Relaxed crystal structures

ScCoGe (Pnma), relaxed in PBEsol:
{"group": "Pnma", "cell": {"a": 6.419, "b": 4.02, "c": 6.904}, "sites": [["Sc", "4c", 0.0044, 0.25, 0.1997], ["Co", "4c", 0.3472, 0.25, 0.9391], ["Ge", "4c", 0.2136, 0.25, 0.6092]]}
